Relaxed point defects in Ge2SiN4 (R-3)

Each is one defect in a periodic cell, named by the atoms that it adds and removes. Nearby atoms may have rearranged, and its site needn't be the most stable one. Unless it was free, the lattice is the bulk crystal's, which may come from another functional.

Ge in place of one N atom (Ge25N47Si12, charge +4, atomic moments summing to 0.7 μB), loosely relaxed in r2SCAN:
84
Lattice="6.8386 3.9483 -6.0376 -6.8386 3.9483 -6.0376 0 7.8965 6.0376" pbc="T T T"
N -2.134 6.571 -9.835
N 1.862 7.111 -9.819
Si 1.085 8.957 -9.815
N -0.183 10.089 -9.825
Ge -1.693 5.664 -8.305
Ge -1.218 10.426 -8.29
Ge 2.88 7.575 -8.222
Ge 1.102 5.365 -6.8
Ge 1.63 10.226 -6.828
N -0.183 10.492 -6.762
N -2.138 6.437 -6.687
N 2.183 6.888 -6.701
Ge -2.773 8.181 -6.735
Ge -3.99 3.685 -5.386
N 0.083 5.436 -5.256
Si -1.616 5.569 -5.31
Ge 5.582 6.423 -5.317
Si 2.741 7.704 -5.273
N 4.466 7.875 -5.297
N -2.091 9.05 -5.267
N 2.157 9.346 -5.299
Si -1.175 10.517 -5.345
N -2.236 11.842 -5.312
N 0.208 13.334 -5.256
Ge -1.626 13.573 -5.325
N -2.233 3.98 -5.234
N 4.486 4.975 -5.231
N -4.785 5.412 -5.164
N 2.213 6.92 -3.855
N -0.259 10.353 -3.856
Si 4.018 4.203 -3.767
Ge 1.185 5.405 -3.775
N -2.175 6.447 -3.845
Ge -4.065 7.052 -3.766
Ge -1.214 8.215 -3.818
Ge 1.608 10.266 -3.783
N 2.196 12.031 -3.846
Si 1.07 13.332 -3.789
N -0.209 2.421 -3.696
N 2.32 3.982 -3.727
N 4.771 10.452 -3.717
N -4.581 10.828 -3.718
N -4.739 5.403 -2.412
Si -1.169 2.478 -2.282
N -2.186 3.878 -2.295
N 4.529 4.995 -2.307
Ge 2.744 7.702 -2.287
N 4.572 7.975 -2.326
N -2.064 8.887 -2.264
Si 5.203 9.571 -2.292
Si -4.082 11.653 -2.275
N -2.391 11.866 -2.258
N 0.148 13.326 -2.347
N 0.253 5.433 -2.188
Ge -1.559 5.581 -2.24
N 2.027 9.403 -2.213
Ge -1.189 10.516 -2.227
N -4.445 7.942 -0.992
Si -2.715 8.148 -0.854
N 4.815 10.447 -0.878
N -4.62 10.832 -0.866
N -0.264 2.402 -0.825
N -2.158 6.514 -0.787
N 2.259 6.755 -0.772
Ge -5.667 9.315 -0.783
Si 1.589 10.222 -0.766
N 2.215 11.815 -0.777
Ge 4.012 12.102 -0.786
Ge 1.559 2.319 -0.749
Si 1.197 5.404 -0.747
N -0.108 10.512 -0.747
N 2.226 4.021 -0.567
N -2.329 8.996 0.614
N 0.178 5.401 0.662
Ge -1.689 5.623 0.75
Ge 2.791 7.672 0.721
N 2.058 9.361 0.659
Ge -1.122 10.397 0.758
Ge 1.033 5.574 2.235
Ge -2.804 8.198 2.212
Ge 1.632 10.187 2.251
N 0.098 5.351 3.748
N -2.392 9.15 3.739
N 2.136 9.307 3.792

Ge in place of one N atom (Ge25N47Si12, charge -2, atomic moments summing to 0.7 μB), loosely relaxed in r2SCAN:
84
Lattice="6.8386 3.9483 -6.0376 -6.8386 3.9483 -6.0376 0 7.8965 6.0376" pbc="T T T"
N -2.152 6.548 -9.784
Ge 0.86 8.665 -8.389
Ge -1.628 5.625 -8.284
Ge 2.87 7.54 -8.281
Ge -1.043 10.475 -8.287
Ge 1.178 5.3 -6.792
Ge -2.806 8.209 -6.807
N -2.061 6.49 -6.707
Ge 1.515 10.169 -6.743
N 2.476 6.594 -6.642
N -0.237 10.83 -6.529
Ge 5.619 6.526 -5.361
N 4.438 7.917 -5.367
Ge -4.076 3.683 -5.272
N -2.26 4.022 -5.298
N -4.828 5.377 -5.287
N 0.113 5.378 -5.284
Si -1.601 5.608 -5.29
Si 2.757 7.634 -5.293
N -2.21 9.075 -5.284
Ge -1.598 13.534 -5.263
N 4.66 4.946 -5.192
N 2.047 9.202 -5.224
Si -1.221 10.512 -5.214
N -2.294 11.842 -5.154
N 0.241 13.453 -5.174
Si -5.367 6.281 -3.911
N -4.35 2.555 -3.831
N 2.345 3.965 -3.819
Si 4.056 4.212 -3.755
Ge 1.187 5.391 -3.78
N -2.018 6.438 -3.846
N 2.285 6.853 -3.835
N -4.543 7.812 -3.781
Ge -2.745 8.135 -3.777
N -0.284 10.379 -3.783
N 2.187 11.825 -3.762
Si 1.208 13.239 -3.776
N -0.196 2.46 -3.724
Ge 1.539 10.11 -3.736
N 4.747 10.405 -3.693
N -4.583 10.733 -3.678
Si -1.154 2.46 -2.303
N -2.135 3.845 -2.302
N 4.438 5.1 -2.345
Ge -1.579 5.58 -2.273
Ge 2.82 7.629 -2.258
N 4.6 7.978 -2.261
Si 5.235 9.563 -2.259
Si -4.078 11.586 -2.264
N 0.222 13.273 -2.343
N 0.258 5.47 -2.196
N -2.247 8.901 -2.181
N 1.952 9.259 -2.161
Ge -1.209 10.42 -2.223
N -2.371 11.835 -2.221
N -0.238 2.428 -0.88
Ge 1.587 2.274 -0.803
Si 1.184 5.4 -0.756
N -2.181 6.494 -0.789
Si -2.795 8.108 -0.763
Si 1.576 10.142 -0.757
N 4.797 10.389 -0.815
N -4.576 10.801 -0.83
N 2.262 11.712 -0.762
N 2.2 4.007 -0.742
N 2.303 6.707 -0.745
N -4.488 7.907 -0.716
Ge -5.68 9.305 -0.734
N -0.124 10.451 -0.74
Ge 4.065 12.086 -0.738
N 0.204 5.55 0.647
N -2.216 8.9 0.659
N 2.008 9.291 0.666
Ge -1.651 5.632 0.757
Ge 2.749 7.605 0.792
Ge -1.176 10.433 0.762
N -0.128 3.032 2.034
Ge 1.111 5.281 2.249
Ge -2.84 8.167 2.245
Ge 1.64 10.17 2.227
N 2.133 9.253 3.733
N 0.113 5.452 3.786
N -2.208 8.996 3.764

Ge in place of one N atom (Ge25N47Si12, charge -4, atomic moments summing to 0.6 μB), loosely relaxed in r2SCAN:
84
Lattice="6.8386 3.9483 -6.0376 -6.8386 3.9483 -6.0376 0 7.8965 6.0376" pbc="T T T"
N -2.186 6.58 -9.798
Ge 0.426 8.655 -8.644
Ge -1.645 5.644 -8.315
Ge 2.835 7.657 -8.343
Ge -1.148 10.484 -8.312
Ge 1.414 10.059 -6.914
Ge 1.188 5.35 -6.837
N -2.016 6.538 -6.75
Ge -2.871 8.216 -6.816
N 2.381 6.739 -6.711
N -0.335 10.767 -6.549
Ge -4.024 3.67 -5.337
N -2.217 4.044 -5.298
N 0.131 5.3 -5.343
N -4.574 5.427 -5.311
Si -1.557 5.656 -5.334
Si 2.783 7.656 -5.312
N 4.469 7.886 -5.328
N -2.348 9.144 -5.301
N 2.055 9.233 -5.316
Ge -1.631 13.557 -5.271
N 4.564 5.014 -5.175
Si -1.29 10.52 -5.231
N 0.21 13.415 -5.205
Ge 5.843 6.506 -5.102
N -2.346 11.869 -5.137
N -4.426 2.649 -3.861
N -1.726 6.625 -3.947
N 2.196 6.887 -3.874
N 2.287 3.971 -3.833
Si 3.988 4.257 -3.759
Ge 1.113 5.395 -3.774
N -4.576 7.814 -3.826
Ge -2.752 8.14 -3.801
Ge 1.506 10.137 -3.828
N -0.33 10.358 -3.811
N 2.164 11.856 -3.808
Si 1.192 13.274 -3.809
Si -4.905 6.104 -3.725
N 4.763 10.425 -3.701
N -4.648 10.783 -3.701
N -3.724 5.578 -2.56
N 0.207 13.271 -2.38
Si -1.147 2.396 -2.259
N -2.128 3.743 -2.264
N 4.249 5.17 -2.324
Ge -1.816 5.574 -2.336
Ge 2.72 7.648 -2.285
Si 5.195 9.569 -2.263
Si -4.094 11.601 -2.281
N 0.152 5.398 -2.216
N 4.488 8.024 -2.186
N -2.352 8.941 -2.187
N 1.925 9.323 -2.224
Ge -1.233 10.4 -2.233
N -2.382 11.837 -2.22
N -0.235 2.259 -0.858
N -4.628 10.788 -0.87
Ge 1.564 2.253 -0.764
N 2.15 3.993 -0.754
Si 1.098 5.36 -0.796
N 2.138 6.753 -0.766
N -4.534 7.829 -0.766
Si -2.833 8.087 -0.762
Ge -5.7 9.239 -0.762
Si 1.563 10.183 -0.796
N -0.147 10.401 -0.756
N 4.821 10.433 -0.822
N 2.252 11.75 -0.804
N -1.98 6.61 -0.744
Ge 4.064 12.123 -0.71
N 2.02 9.338 0.632
N 0.181 5.394 0.669
Ge -1.668 5.61 0.743
Ge 2.699 7.627 0.747
N -2.33 8.973 0.653
Ge -1.172 10.43 0.771
Ge 1.13 5.301 2.234
Ge -2.854 8.162 2.238
Ge 1.624 10.172 2.228
N -0.211 10.242 2.316
N 0.077 5.352 3.748
N 2.169 9.277 3.737
N -2.26 8.977 3.76
